Relaxed structures from a DFT study of these cases:
- a 2-atom Au cluster on hydroxylated α-Al2O3(0001), with 15.3 bridging OH per nm²
- a single Au adatom on hydroxylated α-Al2O3(0001), with 15.3 bridging OH per nm²
- a 3-atom Au cluster on hydroxylated α-Al2O3(0001), with 15.3 bridging OH per nm²
- a 4-atom Au cluster on hydroxylated α-Al2O3(0001), with 15.3 bridging OH per nm²
- a 5-atom Au cluster on hydroxylated α-Al2O3(0001), with 15.3 bridging OH per nm²
- a 6-atom Au cluster on hydroxylated α-Al2O3(0001), with 15.3 bridging OH per nm²

They can include metastable forms and reference structures, such as a clean host or a free molecule. Learned potentials proposed many of the starting structures, and made any amorphous part.

A slab (Al49AuH21O84, net moment 1 μB), relaxed in r2SCAN+rVV10 with the first 35 atoms held:
155
Lattice="12.5758 0 0 -6.2879 10.891 0 0 0 26" pbc="T T F"
Al 0.001 0 2
Al 8.085 1.556 2
Al 3.594 3.112 2
Al -0.897 4.668 2
Al 7.187 6.224 2
Al 2.696 7.78 2
Al -1.796 9.336 2
O 11.002 0.59 2.137
O 1.299 1.069 2.137
O 3.871 1.453 2.137
O 6.511 2.146 2.137
O 9.383 2.625 2.137
O -0.621 3.009 2.137
O 2.019 3.702 2.137
O 4.892 4.181 2.137
O 7.464 4.565 2.137
O -2.472 5.258 2.137
O 0.401 5.737 2.137
O 2.972 6.121 2.137
O 5.612 6.814 2.137
O -4.091 7.293 2.137
O -1.519 7.677 2.137
O 1.121 8.369 2.137
O 3.994 8.848 2.137
O 6.565 9.233 2.137
O -3.37 9.925 2.137
O -0.498 10.404 2.137
O 2.074 10.788 2.137
Al 5.39 1.038 3.002
Al 0.899 2.594 3.002
Al 8.984 4.149 3.002
Al 4.492 5.705 3.002
Al 0.001 7.261 3.002
Al -4.49 8.817 3.002
Al 3.594 10.373 3.002
Al 2.694 0.52 3.278
Al 10.78 2.075 3.279
Al 6.289 3.631 3.28
Al 1.798 5.187 3.28
Al -2.694 6.742 3.279
Al 5.39 8.298 3.28
Al 0.9 9.854 3.279
O 4.276 0.066 4.279
O 6.788 0.559 4.278
O 9.597 0.932 4.278
O -0.217 1.622 4.278
O 2.297 2.115 4.278
O 5.105 2.487 4.279
O 7.869 3.177 4.28
O 10.381 3.672 4.277
O 0.614 4.045 4.278
O 3.378 4.733 4.28
O 5.89 5.226 4.279
O 8.699 5.601 4.279
O -1.114 6.29 4.28
O 1.399 6.783 4.278
O 4.209 7.155 4.279
O 6.972 7.845 4.281
O -3.093 8.34 4.279
O -0.282 8.712 4.278
O 2.479 9.4 4.281
O 4.992 9.894 4.277
O -4.773 10.268 4.28
Al -1.793 9.334 5.14
Al 8.087 1.555 5.152
Al 3.593 3.112 5.152
Al -0.899 4.667 5.152
Al 7.188 6.222 5.154
Al 2.698 7.777 5.153
Al 6.286 10.89 5.15
Al 5.391 1.039 5.606
Al 0.893 2.599 5.608
Al 8.98 4.15 5.612
Al 4.49 5.705 5.613
Al 0.002 7.258 5.61
Al -4.494 8.818 5.613
Al 3.59 10.372 5.612
O 8.359 0.12 6.464
O 11.185 0.476 6.467
O 1.105 0.965 6.456
O 3.868 1.668 6.465
O 6.696 2.033 6.465
O 9.197 2.518 6.464
O -0.624 3.233 6.462
O 2.205 3.589 6.464
O 4.705 4.07 6.466
O 7.462 4.789 6.465
O -2.289 5.145 6.468
O 0.214 5.63 6.465
O 2.971 6.344 6.463
O 5.797 6.701 6.468
O 8.3 7.189 6.468
O -1.524 7.896 6.457
O 1.305 8.257 6.467
O 3.808 8.742 6.466
O 6.564 9.457 6.463
O -3.179 9.822 6.473
O -0.685 10.298 6.468
Al 2.672 0.53 7.365
Al 10.781 2.072 7.39
Al 6.292 3.628 7.392
Al 1.799 5.184 7.391
Al -2.696 6.734 7.395
Al 5.392 8.296 7.392
Al 0.908 9.851 7.395
Al 12.553 0.018 7.725
Al 8.066 1.576 7.722
Al 3.574 3.132 7.727
Al -0.92 4.686 7.723
Al 7.162 6.242 7.726
Al 2.675 7.798 7.725
Al -1.802 9.325 7.695
O 4.138 0.008 8.609
O 6.925 0.448 8.598
H 4.894 0.634 8.57
O 9.604 1.097 8.567
O -0.422 1.541 8.623
O 2.443 1.995 8.587
H 0.33 2.157 8.646
O 5.116 2.643 8.559
O 7.662 3.094 8.627
O -2.047 3.554 8.607
O 0.621 4.211 8.568
O 3.17 4.651 8.628
O 6.035 5.107 8.606
O 8.704 5.773 8.572
O -1.324 6.209 8.624
O 1.547 6.666 8.607
O 4.215 7.324 8.569
O 6.764 7.764 8.627
O -2.942 8.239 8.604
O -0.274 8.879 8.567
O 2.273 9.321 8.626
O 5.147 9.777 8.613
O -4.753 10.446 8.558
H 8.415 3.708 8.656
H 3.923 5.264 8.657
H -0.571 6.823 8.656
H 7.519 8.377 8.654
H 3.023 9.939 8.657
H -1.665 3.276 9.442
H 6.403 4.827 9.447
H 1.927 6.391 9.445
H 5.533 9.499 9.447
H 7.257 0.189 9.46
H 9.77 1.341 9.477
H 2.725 1.755 9.479
H 5.28 2.833 9.483
H 0.787 4.461 9.476
H 8.871 6.021 9.482
H 4.38 7.577 9.477
H -2.589 7.989 9.462
H -0.135 9.114 9.485
H -4.591 10.664 9.483
Au -2.433 10.771 10.817

A slab (Al49AuH21O84, net moment 1 μB), relaxed in r2SCAN+rVV10 with the first 35 atoms held:
155
Lattice="12.5758 0 0 -6.2879 10.891 0 0 0 26" pbc="T T F"
Al 0.001 0 2
Al 8.085 1.556 2
Al 3.594 3.112 2
Al -0.897 4.668 2
Al 7.187 6.224 2
Al 2.696 7.78 2
Al -1.796 9.336 2
O 11.002 0.59 2.137
O 1.299 1.069 2.137
O 3.871 1.453 2.137
O 6.511 2.146 2.137
O 9.383 2.625 2.137
O -0.621 3.009 2.137
O 2.019 3.702 2.137
O 4.892 4.181 2.137
O 7.464 4.565 2.137
O -2.472 5.258 2.137
O 0.401 5.737 2.137
O 2.972 6.121 2.137
O 5.612 6.814 2.137
O -4.091 7.293 2.137
O -1.519 7.677 2.137
O 1.121 8.369 2.137
O 3.994 8.848 2.137
O 6.565 9.233 2.137
O -3.37 9.925 2.137
O -0.498 10.404 2.137
O 2.074 10.788 2.137
Al 5.39 1.038 3.002
Al 0.899 2.594 3.002
Al 8.984 4.149 3.002
Al 4.492 5.705 3.002
Al 0.001 7.261 3.002
Al -4.49 8.817 3.002
Al 3.594 10.373 3.002
Al 2.697 0.519 3.28
Al 10.779 2.076 3.28
Al 6.289 3.631 3.281
Al 1.797 5.188 3.281
Al -2.694 6.743 3.28
Al 5.39 8.297 3.281
Al 0.899 9.854 3.281
O 4.275 0.065 4.282
O 6.788 0.558 4.278
O 9.599 0.932 4.281
O -0.215 1.621 4.279
O 2.297 2.114 4.279
O 5.105 2.488 4.279
O 7.867 3.178 4.279
O 10.383 3.671 4.278
O 0.614 4.043 4.281
O 3.376 4.733 4.281
O 5.89 5.227 4.278
O 8.699 5.601 4.279
O -1.114 6.289 4.281
O 1.399 6.782 4.28
O 4.208 7.157 4.28
O 6.97 7.846 4.281
O -3.092 8.339 4.279
O -0.282 8.711 4.28
O 2.48 9.4 4.282
O 4.992 9.895 4.28
O -4.774 10.269 4.279
Al 0.003 -0.001 5.139
Al 8.082 1.555 5.151
Al 3.596 3.111 5.153
Al -0.898 4.668 5.153
Al 7.186 6.223 5.152
Al 2.697 7.778 5.154
Al -1.793 9.333 5.153
Al 5.387 1.036 5.614
Al 0.899 2.595 5.606
Al 8.977 4.155 5.609
Al 4.489 5.706 5.613
Al -0.001 7.26 5.614
Al -4.489 8.814 5.611
Al 3.59 10.373 5.615
O 8.361 0.121 6.465
O 11.193 0.486 6.473
O 1.113 0.962 6.468
O 3.868 1.676 6.464
O 6.693 2.031 6.468
O 9.188 2.521 6.455
O -0.623 3.223 6.466
O 2.204 3.588 6.466
O 4.706 4.075 6.465
O 7.461 4.789 6.463
O -2.286 5.144 6.464
O 0.215 5.626 6.469
O 2.972 6.344 6.467
O 5.795 6.701 6.469
O 8.299 7.187 6.467
O -1.52 7.899 6.465
O 1.305 8.256 6.47
O 3.809 8.745 6.469
O 6.561 9.452 6.458
O -3.187 9.812 6.468
O -0.683 10.298 6.468
Al 2.705 0.515 7.395
Al 10.754 2.087 7.362
Al 6.29 3.628 7.39
Al 1.801 5.183 7.392
Al -2.693 6.739 7.391
Al 5.388 8.29 7.397
Al 0.901 9.851 7.394
Al 8.06 1.573 7.727
Al 3.575 3.131 7.723
Al -0.918 4.688 7.729
Al 7.165 6.243 7.724
Al 2.67 7.797 7.727
Al -1.816 9.353 7.725
Al 6.284 10.88 7.694
O 6.943 0.442 8.615
O 9.62 1.11 8.556
O -0.354 1.565 8.609
O 2.436 2.002 8.598
H 0.399 2.196 8.573
O 5.113 2.652 8.567
O 7.662 3.097 8.623
O -2.051 3.551 8.585
H 8.414 3.712 8.646
O 0.623 4.196 8.562
O 3.17 4.649 8.627
O 6.037 5.111 8.607
O 8.705 5.768 8.569
O -1.321 6.205 8.63
O 1.544 6.662 8.608
O 4.213 7.33 8.574
O 6.759 7.764 8.626
O -2.944 8.222 8.609
O -0.277 8.879 8.571
O 2.272 9.32 8.629
O 5.142 9.797 8.603
O -4.766 10.433 8.566
O -2.219 10.876 8.627
H 4.819 0.602 8.655
H 3.924 5.263 8.654
H -0.569 6.821 8.656
H 7.512 8.379 8.657
H 3.027 9.932 8.652
H 6.416 4.834 9.444
H 1.912 6.384 9.449
H -2.564 7.946 9.446
H 7.327 0.164 9.45
H 9.788 1.32 9.482
H 2.77 1.742 9.459
H 5.283 2.89 9.477
H -1.773 3.307 9.477
H 0.784 4.392 9.485
H 8.874 6.014 9.477
H 4.382 7.571 9.484
H -0.111 9.129 9.48
H 5.485 9.552 9.466
H -4.622 10.665 9.484
Au -0.655 1.446 10.812

A slab (Al49AuH21O84, net moment 1 μB), relaxed in PBEsol with the first 35 atoms held:
155
Lattice="12.5758 0 0 -6.2879 10.891 0 0 0 26" pbc="T T F"
Al 0.001 0 2
Al 8.085 1.556 2
Al 3.594 3.112 2
Al -0.897 4.668 2
Al 7.187 6.224 2
Al 2.696 7.78 2
Al -1.796 9.336 2
O 11.002 0.59 2.137
O 1.299 1.069 2.137
O 3.871 1.453 2.137
O 6.511 2.146 2.137
O 9.383 2.625 2.137
O -0.621 3.009 2.137
O 2.019 3.702 2.137
O 4.892 4.181 2.137
O 7.464 4.565 2.137
O -2.472 5.258 2.137
O 0.401 5.737 2.137
O 2.972 6.121 2.137
O 5.612 6.814 2.137
O -4.091 7.293 2.137
O -1.519 7.677 2.137
O 1.121 8.369 2.137
O 3.994 8.848 2.137
O 6.565 9.233 2.137
O -3.37 9.925 2.137
O -0.498 10.404 2.137
O 2.074 10.788 2.137
Al 5.39 1.038 3.002
Al 0.899 2.594 3.002
Al 8.984 4.149 3.002
Al 4.492 5.705 3.002
Al 0.001 7.261 3.002
Al -4.49 8.817 3.002
Al 3.594 10.373 3.002
Al 2.697 0.519 3.292
Al 10.779 2.076 3.292
Al 6.289 3.631 3.293
Al 1.797 5.188 3.294
Al -2.694 6.743 3.293
Al 5.39 8.297 3.293
Al 0.899 9.854 3.294
O 4.274 0.067 4.291
O 6.787 0.556 4.287
O 9.602 0.932 4.291
O -0.217 1.623 4.289
O 2.295 2.112 4.289
O 5.108 2.488 4.288
O 7.866 3.179 4.288
O 10.381 3.669 4.288
O 0.616 4.043 4.29
O 3.375 4.735 4.29
O 5.888 5.225 4.287
O 8.701 5.601 4.287
O -1.115 6.291 4.29
O 1.397 6.78 4.289
O 4.21 7.157 4.289
O 6.969 7.848 4.29
O -3.094 8.337 4.288
O -0.28 8.711 4.288
O 2.479 9.402 4.291
O 4.99 9.893 4.289
O -4.771 10.269 4.289
Al 0.002 -0.001 5.153
Al 8.082 1.554 5.164
Al 3.595 3.11 5.165
Al -0.899 4.668 5.166
Al 7.186 6.222 5.165
Al 2.696 7.778 5.167
Al -1.793 9.333 5.166
Al 5.386 1.037 5.625
Al 0.898 2.595 5.62
Al 8.976 4.155 5.62
Al 4.488 5.705 5.625
Al -0.002 7.259 5.626
Al -4.49 8.814 5.623
Al 3.59 10.373 5.627
O 8.359 0.122 6.481
O 11.195 0.486 6.493
O 1.112 0.964 6.491
O 3.867 1.678 6.482
O 6.693 2.031 6.487
O 9.186 2.52 6.473
O -0.625 3.224 6.484
O 2.204 3.59 6.485
O 4.705 4.074 6.483
O 7.459 4.79 6.479
O -2.286 5.146 6.482
O 0.213 5.625 6.486
O 2.97 6.345 6.483
O 5.795 6.701 6.487
O 8.298 7.186 6.484
O -1.522 7.9 6.481
O 1.305 8.256 6.488
O 3.809 8.744 6.487
O 6.56 9.453 6.477
O -3.187 9.813 6.489
O -0.684 10.298 6.485
Al 2.706 0.517 7.415
Al 10.752 2.087 7.385
Al 6.29 3.628 7.409
Al 1.799 5.184 7.412
Al -2.693 6.74 7.411
Al 5.388 8.289 7.416
Al 0.9 9.852 7.412
Al 3.574 3.135 7.749
Al 6.281 10.881 7.724
Al 8.06 1.575 7.757
Al -0.923 4.688 7.757
Al 7.162 6.244 7.752
Al 2.668 7.798 7.754
Al -1.818 9.355 7.753
O 9.625 1.091 8.581
O 2.431 2 8.637
H 0.415 2.217 8.618
O 5.115 2.636 8.595
O 10.507 3.55 8.613
O 0.626 4.179 8.587
O 6.032 5.105 8.644
O 8.707 5.754 8.596
O 1.537 6.658 8.642
O 4.215 7.312 8.601
O -2.949 8.218 8.645
O -0.273 8.863 8.598
O 5.135 9.792 8.64
O -4.763 10.417 8.597
O 6.938 0.437 8.651
H 4.836 0.623 8.676
O -0.349 1.572 8.65
O 7.665 3.108 8.654
H 8.436 3.727 8.664
O 3.174 4.66 8.66
H 3.94 5.284 8.675
O -1.317 6.216 8.661
H -0.55 6.837 8.676
O 6.763 7.774 8.657
H 7.528 8.397 8.677
O 2.277 9.329 8.659
H 3.043 9.952 8.667
O -2.214 10.887 8.659
H 7.38 0.122 9.458
H 9.834 1.309 9.513
H 2.83 1.704 9.471
H 5.287 2.917 9.504
H -1.777 3.273 9.508
H 0.785 4.403 9.515
H 6.472 4.788 9.45
H 8.876 6.038 9.505
H 1.959 6.341 9.457
H 4.386 7.591 9.511
H -2.511 7.903 9.453
H -0.106 9.154 9.505
H 5.534 9.511 9.48
H -4.621 10.695 9.514
Au -0.8 1.568 10.838

A slab (Al49AuH21O84, net moment 1 μB), relaxed in rev-vdW-DF2 with the first 35 atoms held:
155
Lattice="12.5758 0 0 -6.2879 10.891 0 0 0 26" pbc="T T F"
Al 0.001 0 2
Al 8.085 1.556 2
Al 3.594 3.112 2
Al -0.897 4.668 2
Al 7.187 6.224 2
Al 2.696 7.78 2
Al -1.796 9.336 2
O 11.002 0.59 2.137
O 1.299 1.069 2.137
O 3.871 1.453 2.137
O 6.511 2.146 2.137
O 9.383 2.625 2.137
O -0.621 3.009 2.137
O 2.019 3.702 2.137
O 4.892 4.181 2.137
O 7.464 4.565 2.137
O -2.472 5.258 2.137
O 0.401 5.737 2.137
O 2.972 6.121 2.137
O 5.612 6.814 2.137
O -4.091 7.293 2.137
O -1.519 7.677 2.137
O 1.121 8.369 2.137
O 3.994 8.848 2.137
O 6.565 9.233 2.137
O -3.37 9.925 2.137
O -0.498 10.404 2.137
O 2.074 10.788 2.137
Al 5.39 1.038 3.002
Al 0.899 2.594 3.002
Al 8.984 4.149 3.002
Al 4.492 5.705 3.002
Al 0.001 7.261 3.002
Al -4.49 8.817 3.002
Al 3.594 10.373 3.002
Al 2.697 0.519 3.3
Al 10.779 2.076 3.3
Al 6.289 3.631 3.301
Al 1.797 5.188 3.302
Al -2.694 6.743 3.301
Al 5.39 8.297 3.301
Al 0.899 9.854 3.302
O 4.273 0.066 4.301
O 6.789 0.557 4.297
O 9.601 0.934 4.3
O -0.217 1.622 4.3
O 2.297 2.112 4.299
O 5.107 2.489 4.298
O 7.865 3.178 4.298
O 10.383 3.668 4.297
O 0.615 4.045 4.3
O 3.375 4.733 4.3
O 5.89 5.225 4.297
O 8.7 5.602 4.298
O -1.116 6.29 4.3
O 1.399 6.78 4.299
O 4.209 7.158 4.299
O 6.968 7.846 4.3
O -3.092 8.337 4.298
O -0.281 8.713 4.299
O 2.478 9.402 4.301
O 4.992 9.893 4.299
O -4.772 10.27 4.299
Al 0.002 -0.001 5.168
Al 8.083 1.555 5.179
Al 3.595 3.111 5.18
Al -0.898 4.668 5.181
Al 7.186 6.222 5.18
Al 2.696 7.778 5.181
Al -1.793 9.333 5.181
Al 5.387 1.037 5.642
Al 0.899 2.596 5.637
Al 8.977 4.155 5.637
Al 4.488 5.705 5.642
Al -0.002 7.26 5.643
Al -4.49 8.814 5.64
Al 3.59 10.373 5.643
O 8.359 0.12 6.503
O 11.193 0.487 6.512
O 1.113 0.964 6.511
O 3.867 1.675 6.503
O 6.693 2.033 6.507
O 9.19 2.52 6.495
O -0.625 3.222 6.505
O 2.203 3.591 6.505
O 4.708 4.075 6.505
O 7.459 4.788 6.501
O -2.287 5.146 6.503
O 0.216 5.626 6.507
O 2.97 6.343 6.505
O 5.795 6.702 6.507
O 8.301 7.186 6.505
O -1.522 7.898 6.503
O 1.305 8.258 6.508
O 3.811 8.744 6.508
O 6.56 9.451 6.498
O -3.188 9.815 6.508
O -0.682 10.298 6.506
Al 2.706 0.516 7.443
Al 10.756 2.086 7.415
Al 6.291 3.628 7.437
Al 1.8 5.184 7.44
Al -2.692 6.74 7.438
Al 5.389 8.29 7.443
Al 0.901 9.852 7.44
Al 8.061 1.575 7.781
Al 3.574 3.134 7.776
Al -0.92 4.688 7.782
Al 7.164 6.243 7.778
Al 2.67 7.798 7.78
Al -1.817 9.355 7.779
Al 6.281 10.882 7.75
O 9.622 1.093 8.613
H 0.413 2.204 8.649
O 5.115 2.638 8.625
O 10.51 3.554 8.644
O 0.626 4.184 8.618
O 8.708 5.753 8.626
O 4.215 7.314 8.631
O -0.274 8.864 8.628
O -4.764 10.419 8.626
O 6.932 0.444 8.676
H 4.834 0.617 8.719
O -0.353 1.568 8.681
O 2.425 2.006 8.661
O 7.667 3.104 8.685
H 8.431 3.724 8.708
O 3.175 4.657 8.69
O 6.026 5.112 8.668
H 3.938 5.279 8.718
O -1.317 6.213 8.691
O 1.532 6.665 8.668
H -0.553 6.833 8.719
O 6.765 7.771 8.688
O -2.956 8.224 8.669
H 7.527 8.392 8.719
O 2.278 9.327 8.69
O 5.13 9.796 8.664
H 3.041 9.947 8.711
O -2.213 10.883 8.69
H 7.329 0.158 9.514
H 9.804 1.304 9.548
H 2.778 1.738 9.524
H 5.285 2.89 9.543
H -1.783 3.302 9.544
H 6.421 4.825 9.508
H 8.877 6.008 9.543
H 1.912 6.377 9.513
H 4.385 7.567 9.549
H -2.564 7.939 9.51
H -0.106 9.126 9.544
H 5.487 9.539 9.53
H 0.786 4.389 9.55
H -4.616 10.664 9.55
Au -0.721 1.516 10.938

A slab (Al49Au2H21O84), relaxed in r2SCAN+rVV10 with the first 35 atoms held:
156
Lattice="12.5758 0 0 -6.2879 10.891 0 0 0 26" pbc="T T F"
Al 0.001 0 2
Al 8.085 1.556 2
Al 3.594 3.112 2
Al -0.897 4.668 2
Al 7.187 6.224 2
Al 2.696 7.78 2
Al -1.796 9.336 2
O 11.002 0.59 2.137
O 1.299 1.069 2.137
O 3.871 1.453 2.137
O 6.511 2.146 2.137
O 9.383 2.625 2.137
O -0.621 3.009 2.137
O 2.019 3.702 2.137
O 4.892 4.181 2.137
O 7.464 4.565 2.137
O -2.472 5.258 2.137
O 0.401 5.737 2.137
O 2.972 6.121 2.137
O 5.612 6.814 2.137
O -4.091 7.293 2.137
O -1.519 7.677 2.137
O 1.121 8.369 2.137
O 3.994 8.848 2.137
O 6.565 9.233 2.137
O -3.37 9.925 2.137
O -0.498 10.404 2.137
O 2.074 10.788 2.137
Al 5.39 1.038 3.002
Al 0.899 2.594 3.002
Al 8.984 4.149 3.002
Al 4.492 5.705 3.002
Al 0.001 7.261 3.002
Al -4.49 8.817 3.002
Al 3.594 10.373 3.002
Al 2.697 0.519 3.277
Al 10.779 2.075 3.277
Al 6.288 3.631 3.278
Al 1.798 5.188 3.279
Al -2.694 6.743 3.278
Al 5.39 8.297 3.278
Al 0.899 9.854 3.279
O 4.276 0.065 4.28
O 6.789 0.559 4.275
O 9.599 0.933 4.28
O -0.215 1.62 4.279
O 2.297 2.115 4.278
O 5.105 2.488 4.277
O 7.868 3.177 4.277
O 10.383 3.671 4.277
O 0.612 4.043 4.279
O 3.377 4.732 4.279
O 5.89 5.228 4.276
O 8.698 5.601 4.277
O -1.113 6.289 4.279
O 1.399 6.782 4.278
O 4.207 7.157 4.278
O 6.971 7.845 4.279
O -3.091 8.339 4.277
O -0.284 8.711 4.278
O 2.481 9.4 4.28
O 4.992 9.897 4.279
O -4.773 10.269 4.277
Al 0.004 -0.001 5.14
Al 8.082 1.555 5.15
Al 3.596 3.111 5.153
Al -0.899 4.669 5.153
Al 7.185 6.223 5.153
Al 2.696 7.778 5.155
Al -1.793 9.333 5.154
Al 5.387 1.036 5.61
Al 0.9 2.595 5.604
Al 8.977 4.156 5.606
Al 4.489 5.706 5.61
Al -0.001 7.26 5.612
Al -4.488 8.813 5.608
Al 3.591 10.373 5.612
O 8.363 0.122 6.464
O 11.192 0.487 6.478
O 1.113 0.963 6.468
O 3.869 1.676 6.464
O 6.693 2.031 6.466
O 9.188 2.523 6.455
O -0.623 3.221 6.468
O 2.203 3.588 6.466
O 4.706 4.075 6.465
O 7.461 4.789 6.462
O -2.286 5.142 6.465
O 0.215 5.627 6.467
O 2.973 6.345 6.466
O 5.794 6.7 6.468
O 8.3 7.186 6.465
O -1.519 7.898 6.464
O 1.305 8.255 6.469
O 3.81 8.746 6.468
O 6.563 9.452 6.457
O -3.186 9.812 6.468
O -0.683 10.299 6.467
Al 2.708 0.515 7.396
Al 10.752 2.087 7.364
Al 6.289 3.629 7.391
Al 1.802 5.184 7.394
Al -2.692 6.739 7.392
Al 5.388 8.29 7.396
Al 0.901 9.851 7.395
Al 8.059 1.573 7.723
Al 3.575 3.131 7.723
Al -0.915 4.688 7.727
Al 7.165 6.242 7.723
Al 2.672 7.798 7.727
Al -1.815 9.353 7.725
Al 6.287 10.878 7.692
O 6.943 0.442 8.612
O 9.618 1.113 8.56
O -0.342 1.567 8.617
O 2.432 2.005 8.597
H 0.414 2.192 8.553
O 5.112 2.653 8.566
O 7.661 3.096 8.622
O -2.049 3.551 8.584
H 8.411 3.715 8.645
O 0.626 4.198 8.562
O 3.171 4.651 8.626
O 6.036 5.111 8.605
O 8.706 5.766 8.568
O -1.322 6.205 8.628
O 1.544 6.664 8.605
O 4.214 7.331 8.573
O 6.761 7.765 8.623
O -2.944 8.222 8.607
O -0.275 8.878 8.569
O 2.272 9.32 8.627
O 5.147 9.797 8.605
O -4.762 10.432 8.563
O -2.218 10.876 8.626
H 4.821 0.602 8.658
H 3.924 5.264 8.657
H -0.569 6.819 8.658
H 7.515 8.377 8.655
H 3.027 9.932 8.658
H 6.412 4.837 9.445
H 1.907 6.389 9.45
H -2.568 7.948 9.447
H 7.322 0.169 9.452
H 9.754 1.34 9.487
H 2.76 1.747 9.461
H 5.279 2.893 9.478
H -1.788 3.331 9.486
H 0.789 4.395 9.484
H 8.868 6.017 9.477
H 4.379 7.575 9.484
H -0.108 9.125 9.479
H 5.494 9.543 9.465
H -4.607 10.64 9.485
Au -0.622 1.397 10.726
Au 11.607 1.204 13.161

A slab (Al49Au2H21O84), relaxed in r2SCAN+rVV10 with the first 35 atoms held:
156
Lattice="12.5758 0 0 -6.2879 10.891 0 0 0 26" pbc="T T F"
Al 0.001 0 2
Al 8.085 1.556 2
Al 3.594 3.112 2
Al -0.897 4.668 2
Al 7.187 6.224 2
Al 2.696 7.78 2
Al -1.796 9.336 2
O 11.002 0.59 2.137
O 1.299 1.069 2.137
O 3.871 1.453 2.137
O 6.511 2.146 2.137
O 9.383 2.625 2.137
O -0.621 3.009 2.137
O 2.019 3.702 2.137
O 4.892 4.181 2.137
O 7.464 4.565 2.137
O -2.472 5.258 2.137
O 0.401 5.737 2.137
O 2.972 6.121 2.137
O 5.612 6.814 2.137
O -4.091 7.293 2.137
O -1.519 7.677 2.137
O 1.121 8.369 2.137
O 3.994 8.848 2.137
O 6.565 9.233 2.137
O -3.37 9.925 2.137
O -0.498 10.404 2.137
O 2.074 10.788 2.137
Al 5.39 1.038 3.002
Al 0.899 2.594 3.002
Al 8.984 4.149 3.002
Al 4.492 5.705 3.002
Al 0.001 7.261 3.002
Al -4.49 8.817 3.002
Al 3.594 10.373 3.002
Al 2.694 0.52 3.28
Al 10.78 2.075 3.281
Al 6.289 3.631 3.282
Al 1.798 5.187 3.281
Al -2.694 6.742 3.281
Al 5.39 8.298 3.282
Al 0.9 9.854 3.28
O 4.276 0.066 4.28
O 6.788 0.558 4.279
O 9.597 0.932 4.278
O -0.217 1.622 4.278
O 2.298 2.115 4.278
O 5.105 2.487 4.28
O 7.868 3.177 4.28
O 10.381 3.671 4.277
O 0.614 4.045 4.278
O 3.378 4.733 4.28
O 5.89 5.226 4.279
O 8.699 5.601 4.279
O -1.114 6.29 4.28
O 1.399 6.783 4.278
O 4.209 7.155 4.279
O 6.972 7.845 4.281
O -3.092 8.34 4.28
O -0.282 8.713 4.279
O 2.479 9.4 4.281
O 4.992 9.894 4.277
O -4.773 10.268 4.281
Al -1.793 9.335 5.139
Al 12.574 -0.001 5.15
Al 8.087 1.554 5.152
Al 3.592 3.112 5.153
Al -0.899 4.667 5.152
Al 7.188 6.222 5.154
Al 2.698 7.777 5.153
Al 5.391 1.04 5.607
Al 0.892 2.6 5.608
Al 8.98 4.149 5.613
Al 4.49 5.704 5.615
Al 0.003 7.257 5.611
Al -4.494 8.818 5.615
Al 3.59 10.371 5.613
O 8.359 0.12 6.464
O 11.184 0.476 6.467
O 1.104 0.965 6.455
O 3.868 1.666 6.467
O 6.695 2.033 6.466
O 9.197 2.518 6.465
O -0.625 3.233 6.462
O 2.205 3.588 6.464
O 4.706 4.07 6.467
O 7.463 4.79 6.466
O -2.29 5.144 6.468
O 0.214 5.63 6.466
O 2.97 6.343 6.463
O 5.798 6.701 6.468
O 8.301 7.189 6.469
O -1.524 7.896 6.457
O 1.306 8.257 6.467
O 3.809 8.742 6.467
O 6.564 9.457 6.464
O -3.179 9.822 6.477
O -0.685 10.298 6.471
Al 2.667 0.532 7.361
Al 10.78 2.072 7.39
Al 6.293 3.629 7.394
Al 1.799 5.184 7.391
Al -2.697 6.733 7.396
Al 5.392 8.296 7.394
Al 0.911 9.851 7.394
Al 12.55 0.017 7.726
Al 8.066 1.577 7.723
Al 3.575 3.133 7.729
Al -0.92 4.686 7.725
Al 7.162 6.242 7.728
Al 2.676 7.797 7.726
Al -1.799 9.321 7.694
O 4.15 0.01 8.619
O 6.924 0.449 8.598
H 4.908 0.634 8.552
O 9.603 1.097 8.567
O -0.424 1.541 8.621
O 2.44 1.996 8.581
H 0.327 2.158 8.646
O 5.116 2.642 8.561
O 7.661 3.095 8.627
O -2.049 3.554 8.606
O 0.621 4.21 8.566
O 3.169 4.65 8.628
O 6.034 5.108 8.605
O 8.705 5.775 8.573
O -1.324 6.21 8.624
O 1.546 6.667 8.607
O 4.216 7.323 8.569
O 6.763 7.765 8.627
O -2.938 8.241 8.608
O -0.271 8.878 8.565
O 2.272 9.321 8.626
O 5.145 9.778 8.613
O -4.753 10.448 8.558
H 8.414 3.709 8.659
H 3.921 5.265 8.658
H -0.568 6.821 8.654
H 7.516 8.378 8.658
H 3.023 9.938 8.659
H -1.673 3.28 9.446
H 1.918 6.392 9.448
H 7.252 0.19 9.462
H 9.771 1.336 9.478
H 2.694 1.768 9.484
H 5.279 2.827 9.486
H 0.791 4.446 9.478
H 6.389 4.833 9.453
H 8.87 6.013 9.485
H 4.384 7.564 9.48
H -2.588 7.981 9.465
H -0.112 9.084 9.486
H 5.519 9.506 9.454
H -4.604 10.66 9.486
Au -2.456 10.8 10.726
Au -2.882 10.708 13.156
